Relaxed point defects in Na2YIO6 (P21/c)

Each is one defect in a periodic cell, named by the atoms that it adds and removes. Nearby atoms may have rearranged, and its site needn't be the most stable one. Unless it was free, the lattice is the bulk crystal's, which may come from another functional.

Na in place of one O atom (I8Na17O47Y8, charge -3), loosely relaxed in r2SCAN:
80
Lattice="-11.138 0 -0.0056 -5.55 5.6786 7.9522 5.55 5.6786 -7.9522" pbc="T T T"
Na -3.823 6.071 -7.058
O -6.147 5.88 -6.012
Na 2.706 5.465 -5.788
O -0.358 5.897 -5.711
Na -2.404 5.101 -5.619
O -3.616 6.942 -5.09
O -4.53 3.957 -4.409
O 1.007 4.128 -4.348
O 1.587 6.698 -4.251
I -5.527 5.669 -4.035
I 0.061 5.691 -3.915
O -7.086 4.636 -3.773
O -1.468 4.643 -3.59
O -6.638 7.297 -3.581
O -0.909 7.23 -3.509
Na -5.563 3.094 -2.168
O -5.085 5.354 -2.078
O 0.573 5.481 -2.139
Na -8.216 6.014 -2.102
Na -2.78 5.794 -1.975
Na -5.675 8.662 -1.98
Na -0.038 8.686 -1.954
O -8.719 2.63 -1.872
Na 0.11 3.049 -1.922
O -3.475 8.038 -1.874
O -8.961 8.295 -1.908
O -3.307 2.635 -1.738
O -2.181 9.952 -0.76
O -7.563 4.57 -0.496
O -1.179 1.857 -0.409
O -1.783 4.393 -0.445
O -6.872 7.343 -0.391
O -1.395 7.439 -0.372
O -6.388 2.238 -0.259
I -2.989 8.398 -0.095
O -7.598 10.971 -0.096
Y -0.572 11.095 -0.131
Y -5.629 0.157 -0.014
I -2.718 2.841 0.031
Y -11.129 5.636 0.007
Y -5.634 5.58 -0.001
I -8.428 8.534 -0.022
I -8.192 2.925 0.067
O -4.536 9.417 0.196
O -10.216 9.632 0.283
O -9.943 3.873 0.382
O -9.471 7.043 0.42
O -3.593 1.251 0.476
O -4.182 3.899 0.467
O -3.843 6.878 0.512
O -2.384 8.816 1.65
O -2.158 3.051 1.802
O -7.581 3.478 1.839
Na -8.335 5.662 1.917
Na -11.115 8.32 1.943
Na -5.444 2.648 1.984
Na -2.857 5.403 2.026
Na -5.552 8.242 1.958
O -7.824 8.527 1.955
Na -11.088 2.598 2.065
O -11.617 5.852 2.172
O -6.033 5.921 2.245
O -10.21 4.082 3.637
O -4.558 4.167 3.581
O -9.555 6.614 3.695
O -4.004 6.725 3.674
Y -8.291 2.826 3.849
Y -13.899 2.848 3.983
I -11.138 5.655 3.967
I -5.539 5.696 4.024
Y -13.896 8.517 3.965
Y -8.327 8.462 4.022
O -12.706 4.701 4.29
O -12.065 7.249 4.293
O -7.031 4.661 4.413
O -6.495 7.236 4.48
O -10.712 5.499 5.776
O -5.01 5.522 5.825
Na -13.883 5.942 5.827
Na -8.472 5.914 5.764

Na in place of one O atom (I8Na17O47Y8, charge +2, atomic moments summing to 0.8 μB), loosely relaxed in r2SCAN:
80
Lattice="-11.138 0 -0.0056 -5.55 5.6786 7.9522 5.55 5.6786 -7.9522" pbc="T T T"
Na 1.966 4.954 -5.997
Na -2.718 5.456 -5.98
O -0.362 5.735 -5.794
Na 3.523 6.567 -5.816
O -3.92 6.66 -4.333
O 1.615 6.651 -4.322
O -4.564 4.029 -4.231
O 0.945 4.062 -4.237
I -5.483 5.661 -3.964
I 0.023 5.68 -3.95
O -6.526 7.303 -3.901
O -7.144 4.71 -3.813
O -0.892 7.276 -3.693
O -1.529 4.699 -3.607
O -5.152 5.634 -2.174
O 0.492 5.592 -2.151
Na -5.501 2.987 -1.952
Na -8.305 5.898 -2.043
Na -0.107 8.647 -1.98
Na -5.544 8.687 -2.006
Na -0.038 3.144 -1.944
Na -2.748 5.88 -1.916
O -3.13 2.526 -1.76
O -8.901 2.591 -1.789
O -8.914 8.347 -1.75
O -3.16 8.394 -1.846
O -7.34 4.337 -0.516
O -6.852 1.756 -0.37
O -1.721 4.308 -0.385
O -6.86 7.474 -0.378
O -7.391 10.072 -0.407
O -1.237 7.475 -0.313
O -1.753 10.087 -0.286
O -1.214 1.714 -0.013
I -8.342 2.834 -0.017
I -2.768 2.821 0.04
Y -11.097 5.706 0.005
Y -5.614 5.666 0.045
I -8.352 8.528 0.035
I -2.763 8.5 -0.026
O -4.304 3.865 0.21
O -4.332 9.505 0.232
O -9.823 3.92 0.32
O -3.756 6.938 0.286
O -9.859 9.597 0.435
O -9.348 1.312 0.466
O -3.76 1.277 0.501
O -9.341 7.009 0.476
O -7.784 3.05 1.754
O -2.376 8.649 1.805
O -7.789 8.707 1.813
Na -5.468 2.556 1.941
O -2.374 3.089 1.859
Na -11.108 2.954 1.959
Na -8.441 5.462 2.011
Na -2.789 5.506 1.962
Na -11.063 8.249 2.02
Na -5.488 8.271 1.95
O -11.587 5.803 2.183
O -6.156 5.944 2.188
O -4.573 4.171 3.389
O -4.043 6.737 3.547
O -10.056 4.167 3.598
O -9.589 6.753 3.641
Y -8.278 2.846 3.921
I -5.529 5.677 3.93
I -11.081 5.686 3.98
Y -13.891 8.476 4.015
Y -8.238 8.483 3.984
Y -2.852 2.971 4.085
O -12.58 4.619 4.336
O -6.998 4.615 4.357
O -12.099 7.21 4.371
O -6.476 7.173 4.528
O -4.855 5.385 5.677
O -10.596 5.534 5.774
Na -8.299 5.801 5.937
Na -13.715 5.942 5.925
Y -5.4 5.667 7.695
Y -11.152 5.673 7.885

Na in place of one O atom (I8Na17O47Y8, charge -2, atomic moments summing to 0.9 μB), loosely relaxed in r2SCAN:
80
Lattice="-11.138 0 -0.0056 -5.55 5.6786 7.9522 5.55 5.6786 -7.9522" pbc="T T T"
Na -3.754 6.047 -6.971
O -6.081 5.916 -6.072
Na 2.759 5.503 -5.781
O -0.383 5.89 -5.714
Na -2.412 5.084 -5.512
O -3.641 6.874 -4.963
O -4.49 3.98 -4.417
O 1.029 4.145 -4.369
O 1.572 6.726 -4.241
I -5.514 5.684 -4.038
I 0.068 5.686 -3.913
O -7.09 4.643 -3.779
O -1.433 4.595 -3.575
O -6.633 7.33 -3.594
O -0.932 7.203 -3.499
Na -5.623 3.117 -2.094
O -5.074 5.399 -2.086
O 0.591 5.485 -2.14
Na -8.211 6.005 -2.09
Na 0.082 3.06 -1.954
Na -2.775 5.828 -2.037
Na -5.659 8.699 -2.017
Na -0.021 8.672 -1.998
O -8.744 2.636 -1.867
O -3.461 8.075 -1.853
O -8.9 8.425 -1.857
O -3.36 2.625 -1.758
O -2.143 9.974 -0.736
O -1.238 1.851 -0.45
O -1.826 4.4 -0.457
O -7.491 4.52 -0.485
O -6.872 7.47 -0.381
O -1.37 7.461 -0.374
O -6.518 2.048 -0.27
Y -0.525 11.136 -0.167
I -2.957 8.417 -0.08
O -7.59 10.608 -0.108
Y -5.583 0.09 0.006
I -2.766 2.846 0.006
Y -5.617 5.647 -0.014
Y -0.016 5.655 0.005
I -8.437 8.571 0.012
I -8.25 2.917 0.054
O -4.499 9.438 0.227
O -10.114 9.624 0.312
O -9.942 3.901 0.375
O -4.254 3.889 0.427
O -9.456 7.042 0.392
O -3.641 1.25 0.463
O -3.826 6.903 0.525
O -2.349 8.821 1.661
O -2.205 3.051 1.779
O -7.633 3.404 1.836
Na -8.364 5.599 1.91
O -7.853 8.567 1.899
Na -5.476 2.651 1.966
Na -2.857 5.407 2.019
Na -11.119 8.321 1.977
Na -5.538 8.264 1.992
Na -11.121 2.624 2.071
O -11.617 5.861 2.171
O -6.049 5.911 2.219
O -10.205 4.091 3.636
O -4.566 4.157 3.57
O -4.007 6.726 3.647
O -9.55 6.614 3.687
Y -8.299 2.828 3.875
Y -13.89 2.863 3.969
I -11.138 5.665 3.965
I -5.538 5.694 4.001
Y -8.346 8.446 4.041
Y -13.888 8.52 3.956
O -12.705 4.711 4.279
O -12.054 7.259 4.304
O -7.028 4.657 4.408
O -6.495 7.238 4.441
O -10.72 5.493 5.783
O -4.994 5.531 5.806
Na -13.857 5.923 5.845
Na -8.472 5.903 5.769

Na in place of one I atom (I7Na17O48Y8, charge -6), relaxed in r2SCAN:
80
Lattice="-11.138 0 -0.0056 -5.55 5.6786 7.9522 5.55 5.6786 -7.9522" pbc="T T T"
O -5.914 5.649 -6.17
Na -3.34 5.38 -5.788
O -0.606 5.842 -5.768
Na 3.16 5.72 -5.471
O 0.899 4.107 -4.422
O 1.441 6.744 -4.414
O -3.855 6.922 -4.323
O -4.244 3.915 -4.184
Y 2.744 2.859 -3.962
Na -5.58 5.679 -3.982
I -0.01 5.678 -3.978
Y -2.765 8.497 -3.995
O -6.915 7.441 -3.779
O -7.304 4.434 -3.641
O -1.461 4.611 -3.544
O -0.92 7.248 -3.536
Na -3.181 5.633 -2.487
Na -5.572 3.46 -2.349
O 0.586 5.513 -2.189
Na -7.818 5.977 -2.175
Na -5.459 7.972 -2.233
Na -0.077 3.193 -1.938
Na -0.146 8.736 -1.905
O -8.956 2.548 -1.768
O -3.282 2.726 -1.787
O -5.245 5.708 -1.794
O -3.258 8.247 -1.771
O -8.994 8.258 -1.745
O -1.791 10.013 -0.551
O -7.411 4.358 -0.484
O -7.408 10.06 -0.524
O -6.837 1.779 -0.368
O -1.263 1.852 -0.411
O -6.861 7.483 -0.376
O -1.811 4.43 -0.345
O -1.254 7.469 -0.275
I -8.354 2.839 -0.005
I -2.786 2.838 -0.002
Y -11.104 5.732 -0.022
I -8.355 8.517 -0.006
I -2.785 8.517 -0.003
Y -5.605 11.302 0.011
Y -5.567 5.616 0.133
O -3.759 1.247 0.34
O -4.317 9.565 0.269
O -4.308 3.825 0.407
O -9.872 3.898 0.357
O -9.847 9.551 0.365
O -9.297 1.319 0.472
O -9.301 6.974 0.514
O -3.78 7.022 0.545
O -7.716 8.776 1.734
O -2.288 2.951 1.782
O -7.753 3.129 1.758
O -2.314 8.788 1.765
Na -5.494 2.482 1.932
Na -5.426 8.298 1.898
Na -8.517 5.373 1.981
Na -2.743 5.43 1.987
O -11.533 5.856 2.149
Na -11.251 9.064 2.223
Na -11.137 2.219 2.337
O -6.37 6.14 2.337
O -4.71 4.219 3.178
O -4.099 6.725 3.514
O -10.246 4.075 3.627
O -9.481 6.536 3.737
Y -8.245 8.402 3.884
I -11.129 5.678 3.971
I -5.561 5.677 3.973
Y -2.876 2.954 4.063
O -12.778 4.821 4.204
O -12.013 7.281 4.315
O -7.022 4.63 4.433
O -6.411 7.136 4.769
O -4.75 5.216 5.61
O -10.726 5.501 5.793
Na -8.378 5.925 5.96
Na -13.742 5.983 5.96
Y -5.554 5.739 7.814

Na in place of one I atom (I7Na17O48Y8, charge -5, atomic moments summing to 1 μB), loosely relaxed in r2SCAN:
80
Lattice="-11.138 0 -0.0056 -5.55 5.6786 7.9522 5.55 5.6786 -7.9522" pbc="T T T"
O -5.913 5.627 -6.143
Na -3.271 5.377 -5.823
O -0.617 5.84 -5.764
Na 3.111 5.713 -5.544
O 0.91 4.114 -4.432
O 1.433 6.755 -4.418
O -3.838 6.873 -4.297
O -4.242 3.965 -4.19
Y 2.736 2.862 -3.968
Na -5.586 5.679 -3.98
I -0.011 5.677 -3.981
Y -2.758 8.489 -3.991
O -6.918 7.402 -3.772
O -7.324 4.473 -3.664
O -1.454 4.6 -3.539
O -0.931 7.241 -3.527
Na -3.132 5.642 -2.408
Na -5.576 3.45 -2.33
O 0.596 5.515 -2.196
Na -5.474 8.02 -2.21
Na -7.884 5.979 -2.146
Na -0.072 3.187 -1.927
Na -0.141 8.729 -1.895
O -8.94 2.556 -1.778
O -3.28 2.73 -1.792
O -5.247 5.73 -1.82
O -8.976 8.282 -1.757
O -3.253 8.261 -1.777
O -7.403 4.357 -0.48
O -1.782 10.011 -0.539
O -7.401 10.06 -0.503
O -6.836 1.783 -0.358
O -1.265 1.838 -0.405
O -6.865 7.481 -0.374
O -1.807 4.423 -0.346
O -1.261 7.463 -0.276
I -8.355 2.837 -0.006
I -2.783 2.838 -0.003
Y -11.106 5.727 -0.026
I -8.354 8.518 -0.003
I -2.786 8.517 -0.002
Y -5.602 11.307 0.014
Y -5.568 5.628 0.114
O -3.763 1.254 0.339
O -9.871 3.895 0.347
O -4.311 9.572 0.269
O -4.304 3.837 0.397
O -9.845 9.553 0.365
O -9.306 1.319 0.47
O -9.307 6.974 0.492
O -3.788 7.022 0.533
O -7.732 8.752 1.75
O -2.292 2.947 1.787
O -7.769 3.121 1.766
O -2.317 8.773 1.771
Na -5.498 2.488 1.92
Na -5.43 8.304 1.888
Na -8.515 5.381 1.971
Na -2.737 5.443 1.98
O -11.525 5.838 2.149
Na -11.237 9.017 2.201
Na -11.136 2.229 2.319
O -6.34 6.115 2.32
O -4.692 4.213 3.206
O -4.091 6.733 3.53
O -10.237 4.065 3.649
O -9.487 6.552 3.73
Y -8.238 8.409 3.902
Y -2.883 2.949 4.046
I -11.13 5.678 3.97
I -5.558 5.678 3.974
O -12.772 4.806 4.212
O -12.018 7.292 4.293
O -7.029 4.622 4.414
O -6.432 7.141 4.738
O -4.782 5.239 5.628
O -10.731 5.519 5.79
Na -8.382 5.911 5.966
Na -13.746 5.975 5.97
Y -5.552 5.728 7.833

Y in place of one O atom (I8Na16O47Y9, charge +1), relaxed in r2SCAN:
80
Lattice="-11.138 0 -0.0056 -5.55 5.6786 7.9522 5.55 5.6786 -7.9522" pbc="T T T"
O 4.412 5 -6.895
Na -2.825 5.385 -5.888
Na 2.551 5.558 -5.89
O -0.561 5.957 -5.739
O -4.538 3.881 -4.593
O 0.861 4.185 -4.353
O 1.494 6.766 -4.308
I -5.571 5.748 -4.08
O -3.882 6.659 -4.125
O -7.179 4.45 -3.988
I -0.04 5.77 -3.954
Y -2.677 2.935 -3.894
Y 2.523 2.853 -3.742
O -1.564 4.754 -3.569
O -6.639 7.281 -3.621
O -0.968 7.312 -3.51
O -5.26 5.374 -2.299
O 0.524 5.556 -2.184
Na -8.285 6.014 -2.115
Na -5.566 8.752 -2.115
Na -5.635 3.034 -2.025
Na -2.907 5.946 -2.013
O -3.281 8.487 -1.951
Na -0.188 3.222 -1.938
O -8.823 8.518 -1.883
Na -0.008 8.67 -1.912
O -3.28 2.793 -1.819
O -9.186 2.355 -1.597
O -7.437 4.281 -0.717
O -6.746 7.586 -0.527
O -1.271 1.864 -0.425
O -7.534 10.219 -0.359
O -6.97 1.751 -0.346
O -1.794 4.436 -0.327
Y -10.905 0.249 -0.155
Y -5.683 5.647 -0.067
Y -0.009 5.762 -0.073
O -1.124 7.63 -0.075
I -8.281 8.544 -0.105
I -3.022 8.569 -0.064
Y -5.656 0.023 0.023
I -2.803 2.872 -0.023
O -3.809 6.896 0.044
I -8.402 2.866 0.051
O -9.125 6.86 0.133
O -3.802 1.304 0.274
O -4.327 3.908 0.314
O -4.68 9.469 0.271
O -9.851 3.997 0.382
O -9.908 9.402 0.398
O -9.387 1.466 0.869
O -7.684 3.249 1.727
O -7.772 8.583 1.735
O -2.316 2.923 1.765
Na -5.482 2.629 1.925
Na -11.165 2.885 1.933
Na -2.787 5.799 1.933
Na -9.685 7.577 2.023
Na -5.474 8.275 2.037
O -2.801 8.322 2.017
Y -11.825 8.896 1.986
Na -8.315 5.379 2.118
O -6.006 5.92 2.121
O -11.388 6.161 2.158
O -4.694 4.069 3.527
O -10.16 4.195 3.531
O -4.011 6.573 3.778
Y -8.328 2.835 3.889
Y -2.815 2.913 3.91
I -5.598 5.639 3.945
O -9.481 6.676 3.915
I -11.112 5.744 3.99
O -12.673 4.731 4.06
O -7.196 4.739 4.204
O -12.119 7.304 4.331
O -6.473 7.254 4.368
O -5.209 5.315 5.757
O -10.797 5.471 5.794
Na -13.85 5.793 5.77
Na -8.378 5.973 5.897

Y in place of one O atom (I8Na16O47Y9, charge +2, atomic moments summing to 0.9 μB), loosely relaxed in r2SCAN:
80
Lattice="-11.138 0 -0.0056 -5.55 5.6786 7.9522 5.55 5.6786 -7.9522" pbc="T T T"
Na -2.825 5.42 -5.875
Na 2.512 5.526 -5.92
O -0.584 6.009 -5.719
O -4.507 3.973 -4.611
O 0.889 4.212 -4.438
O 1.485 6.79 -4.287
O -7.186 4.454 -4.194
I -5.58 5.76 -4.102
I -0.031 5.765 -3.953
Y -2.671 2.921 -3.884
O -3.946 6.751 -3.941
Y 2.487 2.871 -3.744
O -1.542 4.726 -3.587
O -6.682 7.248 -3.617
O -0.983 7.273 -3.417
O -5.384 5.284 -2.337
O 0.564 5.474 -2.201
Na -5.438 8.714 -2.162
Na -8.285 6.025 -2.113
Na -2.906 5.774 -2.003
Na -5.608 2.961 -1.926
Na -0.215 3.135 -1.876
O -8.818 8.6 -1.866
Na -0.011 8.708 -1.915
O -3.23 2.768 -1.8
O -3.028 8.984 -1.846
O -9.161 2.434 -1.625
O -7.444 4.289 -0.605
O -6.691 7.704 -0.515
O -6.993 1.741 -0.354
O -1.296 1.797 -0.288
O -1.742 4.404 -0.346
O -7.577 10.276 -0.274
O -3.854 6.975 -0.201
Y -11.019 0.116 -0.13
Y -5.702 5.688 -0.103
Y 0.03 5.728 -0.101
O -1.161 7.591 -0.123
I -8.275 8.579 -0.094
I -2.805 2.884 0.004
I -2.915 8.558 0.009
Y -5.666 0.038 0.052
I -8.429 2.835 0.066
O -9.073 6.857 0.071
O -3.868 1.381 0.339
O -4.296 3.99 0.273
O -9.86 3.98 0.431
O -9.955 9.35 0.434
O -4.447 9.62 0.399
O -1.441 10.268 0.709
O -9.455 1.403 0.787
O -7.775 8.587 1.745
O -2.341 3.016 1.791
O -7.741 3.131 1.778
Na -5.466 2.673 1.897
Na -11.174 2.878 1.945
Na -2.844 5.697 1.912
Na -9.575 7.457 2.004
O -2.783 8.151 1.966
Na -5.496 8.313 1.993
Na -8.257 5.305 2.055
O -5.94 5.951 2.088
O -11.358 6.204 2.135
Y -11.779 8.758 2.091
O -4.701 4.086 3.548
O -10.181 4.204 3.581
O -3.978 6.577 3.796
Y -8.272 2.856 3.949
Y -2.822 2.934 3.929
I -5.583 5.677 3.929
O -12.708 4.798 4.023
I -11.131 5.766 3.992
O -9.498 6.691 3.952
O -7.191 4.801 4.122
O -6.43 7.303 4.332
O -12.096 7.386 4.261
O -5.237 5.372 5.768
O -10.891 5.519 5.81
Na -13.865 5.811 5.818
Na -8.438 5.797 5.905

Y in place of one Na atom (I8Na15O48Y9, charge +2), loosely relaxed in r2SCAN:
80
Lattice="-11.138 0 -0.0056 -5.55 5.6786 7.9522 5.55 5.6786 -7.9522" pbc="T T T"
Na 2.704 5.44 -5.973
Na -2.817 5.502 -5.941
O -0.423 5.878 -5.761
O -6.123 5.855 -5.74
O -4.608 4.145 -4.37
O 0.995 4.121 -4.341
O -4.131 6.775 -4.29
O 1.634 6.647 -4.147
I -5.59 5.673 -3.964
I 0.015 5.664 -3.964
O -7.14 4.628 -3.559
O -1.498 4.639 -3.617
O -0.943 7.213 -3.564
O -6.714 7.135 -3.465
O -5.126 5.504 -2.16
O 0.578 5.495 -2.134
Na -5.607 3.033 -1.985
Na -0.051 3.027 -1.984
Na -2.772 5.912 -2.005
Y -8.296 5.983 -2.014
Na -5.594 8.745 -2.004
Na -0.072 8.747 -1.969
O -8.854 8.29 -1.865
O -3.295 2.638 -1.811
O -8.847 2.72 -1.817
O -3.272 8.352 -1.805
O -1.823 4.374 -0.45
O -7.412 4.455 -0.458
O -6.902 7.361 -0.5
O -1.26 1.786 -0.35
O -7.344 10.006 -0.431
O -1.789 10.066 -0.394
O -6.833 1.834 -0.339
O -1.274 7.472 -0.338
I -8.368 2.849 -0.012
I -2.78 2.825 -0.022
I -8.353 8.499 -0.032
I -2.783 8.53 -0.006
Y -5.497 5.662 0.062
Y -0.091 5.651 0.052
O -9.308 6.881 0.227
O -9.88 3.896 0.319
O -4.297 3.862 0.335
O -9.872 9.508 0.311
O -4.306 9.563 0.336
O -9.336 1.298 0.386
O -3.762 1.296 0.423
O -3.772 6.988 0.4
O -2.248 3.036 1.766
O -7.854 3.053 1.774
O -7.843 8.596 1.752
O -2.286 8.69 1.796
Na -11.055 2.628 1.935
Na -5.55 2.634 1.934
Na -8.411 5.472 1.989
Na -2.824 5.505 1.98
Na -11.106 8.303 1.989
Na -5.484 8.311 2.017
O -11.645 5.86 2.19
O -6.086 5.862 2.183
O -4.6 4.134 3.539
O -10.141 4.141 3.573
O -9.616 6.739 3.598
O -4.054 6.705 3.623
Y -2.783 2.953 3.88
Y -2.771 8.448 3.944
Y -8.335 2.862 3.978
I -11.115 5.688 3.98
I -5.574 5.678 3.979
Y -8.337 8.499 3.984
O -12.63 4.646 4.336
O -7.077 4.63 4.332
O -12.106 7.223 4.386
O -6.549 7.221 4.386
O -10.603 5.525 5.772
O -5.045 5.495 5.77
Na -13.853 5.911 5.961
Na -8.278 5.88 5.96
Y -11.092 5.689 7.93
Y -5.557 5.676 7.947

Y in place of one Na atom (I8Na15O48Y9, charge +1, atomic moments summing to 0.9 μB), loosely relaxed in r2SCAN:
80
Lattice="-11.138 0 -0.0056 -5.55 5.6786 7.9522 5.55 5.6786 -7.9522" pbc="T T T"
Na 2.698 5.436 -5.978
Na -2.815 5.465 -5.957
O -0.432 5.887 -5.757
O -6.14 5.864 -5.736
O -4.625 4.135 -4.381
O 0.977 4.108 -4.351
O -4.121 6.763 -4.31
O 1.634 6.631 -4.176
I -5.589 5.668 -3.965
I 0.017 5.665 -3.963
O -1.507 4.655 -3.607
O -0.937 7.221 -3.559
O -7.143 4.638 -3.538
O -6.684 7.145 -3.474
O -5.082 5.479 -2.175
O 0.571 5.479 -2.142
Na -5.611 3.046 -1.986
Na -0.049 3.034 -1.973
Na -2.755 5.916 -1.999
Y -8.308 6.045 -1.968
O -8.882 8.28 -1.956
Na -0.045 8.743 -1.951
Na -5.624 8.76 -1.986
O -3.312 2.62 -1.804
O -8.85 2.684 -1.816
O -3.284 8.342 -1.802
O -6.828 7.303 -0.561
O -7.421 4.442 -0.455
O -1.823 4.366 -0.476
O -1.265 1.781 -0.356
O -7.317 10.114 -0.429
O -1.808 10.071 -0.403
O -6.816 1.853 -0.329
O -1.276 7.475 -0.338
Y -5.546 0.014 -0.023
I -8.369 2.841 -0.011
I -2.779 2.825 -0.022
Y -5.504 5.673 0.047
I -8.35 8.536 -0.002
I -2.784 8.53 -0.003
Y -0.007 11.349 0.002
Y -0.079 5.648 0.053
O -9.326 6.766 0.19
O -9.902 3.853 0.313
O -4.29 3.868 0.338
O -4.306 9.56 0.343
O -9.32 1.282 0.393
O -3.758 1.302 0.445
O -3.759 6.984 0.415
O -9.947 9.551 0.369
O -7.863 3.053 1.779
O -2.231 3.055 1.758
O -2.282 8.698 1.801
Na -11.055 2.612 1.949
Na -5.558 2.641 1.916
O -7.8 8.646 1.852
Na -8.409 5.484 1.968
Na -2.836 5.49 1.983
Na -11.105 8.3 1.985
Na -5.493 8.306 2.011
O -11.661 5.856 2.194
O -6.087 5.874 2.184
O -4.598 4.144 3.514
O -10.144 4.138 3.568
O -9.619 6.737 3.58
O -4.053 6.711 3.627
Y -2.786 2.947 3.884
Y -8.337 2.857 3.981
I -11.114 5.691 3.979
I -5.574 5.679 3.977
Y -8.337 8.508 3.984
Y -2.772 8.462 3.952
O -12.624 4.647 4.346
O -7.078 4.626 4.325
O -12.105 7.229 4.386
O -6.55 7.213 4.408
O -10.58 5.536 5.763
O -5.045 5.481 5.765
Na -13.857 5.899 5.965
Na -8.265 5.895 5.953

Y in place of one I atom (I7Na16O48Y9, charge -4), relaxed in r2SCAN:
80
Lattice="-11.138 0 -0.0056 -5.55 5.6786 7.9522 5.55 5.6786 -7.9522" pbc="T T T"
O -6.263 5.969 -6.056
Na -2.938 5.375 -5.906
Na 2.757 5.449 -5.854
O -0.557 5.876 -5.774
O -4.494 3.841 -4.51
O -3.791 6.835 -4.487
O 0.902 4.109 -4.423
O 1.492 6.71 -4.355
Y -2.84 2.844 -3.983
Y -8.351 2.861 -3.973
Y -5.58 5.68 -3.981
I -0.012 5.679 -3.978
Y -8.319 8.514 -3.978
Y -2.81 8.495 -3.99
O -1.517 4.649 -3.601
O -7.376 4.529 -3.489
O -0.927 7.248 -3.534
O -6.669 7.515 -3.446
Na -5.657 3.21 -2.152
O 0.532 5.481 -2.182
Na -0.053 3.064 -2.052
Na -2.774 5.906 -2.09
Na -8.223 5.984 -2.059
Na -0.09 8.81 -1.977
O -4.895 5.389 -1.907
Na -5.609 8.709 -1.941
O -8.913 2.578 -1.776
O -3.389 2.675 -1.763
O -3.322 8.277 -1.772
O -8.951 8.372 -1.771
O -1.299 1.83 -0.517
O -1.785 10.004 -0.529
O -6.798 1.84 -0.375
O -7.449 4.409 -0.433
O -1.828 4.412 -0.426
O -6.88 7.441 -0.377
O -7.339 10.046 -0.444
O -1.278 7.438 -0.331
Y -5.573 0.028 0.009
Y -0.032 0.044 0.026
I -8.354 2.839 -0.005
I -2.786 2.839 -0.002
Y -5.541 5.633 -0.031
Y 0.003 5.65 -0.012
I -8.355 8.517 -0.004
I -2.786 8.517 -0.003
O -4.294 9.596 0.325
O -9.259 1.268 0.418
O -3.743 1.266 0.423
O -9.912 3.838 0.363
O -9.371 6.989 0.435
O -9.83 9.595 0.369
O -4.272 3.848 0.513
O -3.787 7.029 0.523
O -2.181 3.002 1.759
O -7.795 3.102 1.765
O -7.76 8.665 1.762
O -2.251 8.758 1.766
Na -11.1 8.328 1.934
Na -5.518 2.614 2.048
Na -2.824 5.425 2.037
Na -8.368 5.457 1.973
Na -5.483 8.225 1.971
Na -11.049 2.469 2.14
O -11.581 5.894 2.153
O -6.092 5.861 2.192
O -10.226 4.097 3.59
O -4.593 4.137 3.555
O -4.055 6.716 3.609
O -9.518 6.579 3.703
I -11.129 5.679 3.972
I -5.561 5.678 3.973
O -12.742 4.779 4.24
O -7.068 4.641 4.337
O -6.53 7.22 4.393
O -12.034 7.261 4.352
O -10.68 5.463 5.79
O -5.03 5.497 5.755
Na -8.298 5.932 5.91
Na -13.892 5.9 5.971

Y in place of one I atom (I7Na16O48Y9, charge -3, atomic moments summing to 0.9 μB), loosely relaxed in r2SCAN:
80
Lattice="-11.138 0 -0.0056 -5.55 5.6786 7.9522 5.55 5.6786 -7.9522" pbc="T T T"
O -6.283 5.994 -6.05
Na -2.901 5.397 -5.924
Na 2.72 5.441 -5.876
O -0.546 5.875 -5.774
O -4.482 3.856 -4.543
O -3.802 6.84 -4.494
O 0.914 4.114 -4.419
O 1.493 6.718 -4.346
Y -8.357 2.854 -3.975
Y -5.582 5.682 -3.981
I -0.011 5.678 -3.979
Y -2.804 8.502 -3.988
O -1.517 4.641 -3.609
O -7.363 4.523 -3.48
O -0.937 7.242 -3.539
O -6.681 7.502 -3.413
O 0.522 5.483 -2.182
Na -5.677 3.173 -2.104
Na -2.739 5.916 -2.072
Na -0.047 3.066 -2.038
Na -8.259 5.961 -2.041
Na -0.094 8.793 -1.972
O -4.875 5.361 -1.914
Na -5.607 8.749 -1.932
O -8.901 2.591 -1.78
O -3.375 2.681 -1.772
O -3.318 8.283 -1.775
O -8.942 8.376 -1.776
O -1.295 1.822 -0.497
O -1.777 10.005 -0.519
O -6.802 1.834 -0.365
O -7.432 4.407 -0.42
O -1.823 4.404 -0.418
O -6.876 7.44 -0.376
O -7.337 10.043 -0.437
O -1.284 7.434 -0.328
Y -5.574 0.027 0.01
Y -0.025 0.035 0.002
I -8.354 2.839 -0.006
I -2.785 2.838 -0.002
Y -5.547 5.642 -0.009
Y 0.003 5.651 -0.013
I -8.355 8.518 -0.004
I -2.786 8.518 -0.002
O -4.29 9.599 0.321
O -9.277 1.271 0.407
O -3.749 1.274 0.415
O -9.905 3.845 0.354
O -9.372 6.993 0.429
O -9.834 9.595 0.369
O -4.274 3.856 0.493
O -3.795 7.029 0.512
O -2.196 2.997 1.768
O -7.808 3.089 1.768
O -7.771 8.66 1.769
O -2.255 8.752 1.77
Na -11.104 8.288 1.925
Na -5.524 2.612 2.034
Na -2.815 5.437 2.028
Na -8.378 5.456 1.967
Na -5.48 8.241 1.965
Na -11.031 2.505 2.093
O -11.574 5.882 2.153
O -6.092 5.859 2.19
O -10.222 4.096 3.6
O -4.588 4.14 3.55
O -4.058 6.719 3.611
O -9.521 6.589 3.702
Y -13.897 2.853 3.971
I -11.131 5.679 3.972
I -5.561 5.679 3.974
Y -8.361 8.504 3.973
O -12.74 4.77 4.242
O -7.064 4.637 4.334
O -12.037 7.263 4.343
O -6.534 7.217 4.397
O -10.686 5.476 5.79
O -5.03 5.496 5.756
Na -8.307 5.92 5.919
Na -13.882 5.902 5.977
